Relaxed surfaces of ZnAl (R-3m)

Miller indices refer to the conventional cell with roughly a = 2.8 Å, c = 26.8 Å. A slab's termination, or an adsorbate's site, needn't be the most stable one. Unless it was free, the lattice is the bulk crystal's, which may come from another functional.

A (0001) slab (2 Al and 2 Zn atoms), relaxed in r2SCAN:
4
Lattice="2.7868 0 0 -1.3934 2.4134 0 0 0 20.7966" pbc="T T F"
Zn 0 0 7.007
Al 1.393 0.804 9.256
Al 0 1.609 11.54
Zn 0 0 13.79

A (0001) slab with Cl added as an adsorbate (8 Al, 1 Cl and 8 Zn atoms), relaxed in r2SCAN with the first 8 atoms held:
17
Lattice="5.5736 0 0 -2.7868 4.8269 0 0 0 20.7966" pbc="T T F"
Zn 0 0 5.757
Zn 2.787 0 5.757
Zn -1.393 2.413 5.757
Zn 1.393 2.413 5.757
Al 1.393 0.804 8.006
Al 4.18 0.804 8.006
Al 0 3.218 8.006
Al 2.787 3.218 8.006
Al 1.393 4.022 10.246
Al 0.003 1.607 10.354
Al 2.784 1.607 10.354
Al -1.393 4.026 10.354
Zn -1.393 2.413 12.509
Zn 1.393 2.525 12.672
Zn 0.096 4.771 12.672
Zn 2.691 4.771 12.672
Cl 1.393 0.804 14.498

A (0001) slab with Cl added as an adsorbate (8 Al, 1 Cl and 8 Zn atoms), relaxed in r2SCAN with the first 8 atoms held:
17
Lattice="5.5736 0 0 -2.7868 4.8269 0 0 0 20.7966" pbc="T T F"
Zn 0 0 5.757
Zn 2.787 0 5.757
Zn -1.393 2.413 5.757
Zn 1.393 2.413 5.757
Al 1.393 0.804 8.006
Al 4.18 0.804 8.006
Al 0 3.218 8.006
Al 2.787 3.218 8.006
Al 2.787 1.61 10.297
Al -1.394 4.022 10.297
Al 1.394 4.022 10.297
Al 0 1.609 10.412
Zn 2.787 0 12.473
Zn 1.485 2.466 12.675
Zn 4.089 2.466 12.675
Zn 2.787 4.721 12.675
Cl 0 1.609 14.526

A (0001) slab with Cl added as an adsorbate (8 Al, 1 Cl and 8 Zn atoms), relaxed in r2SCAN with the first 8 atoms held:
17
Lattice="5.5736 0 0 -2.7868 4.8269 0 0 0 20.7966" pbc="T T F"
Zn 0 0 5.757
Zn 2.787 0 5.757
Zn -1.393 2.413 5.757
Zn 1.393 2.413 5.757
Al 1.393 0.804 8.006
Al 4.18 0.804 8.006
Al 0 3.218 8.006
Al 2.787 3.218 8.006
Al 0 1.607 10.335
Al 2.787 1.609 10.277
Al -1.395 4.023 10.335
Al 1.395 4.023 10.335
Zn 2.787 0 12.567
Zn -1.394 2.413 12.567
Zn 1.394 2.413 12.567
Zn 0 0 12.728
Cl 0 0 14.936
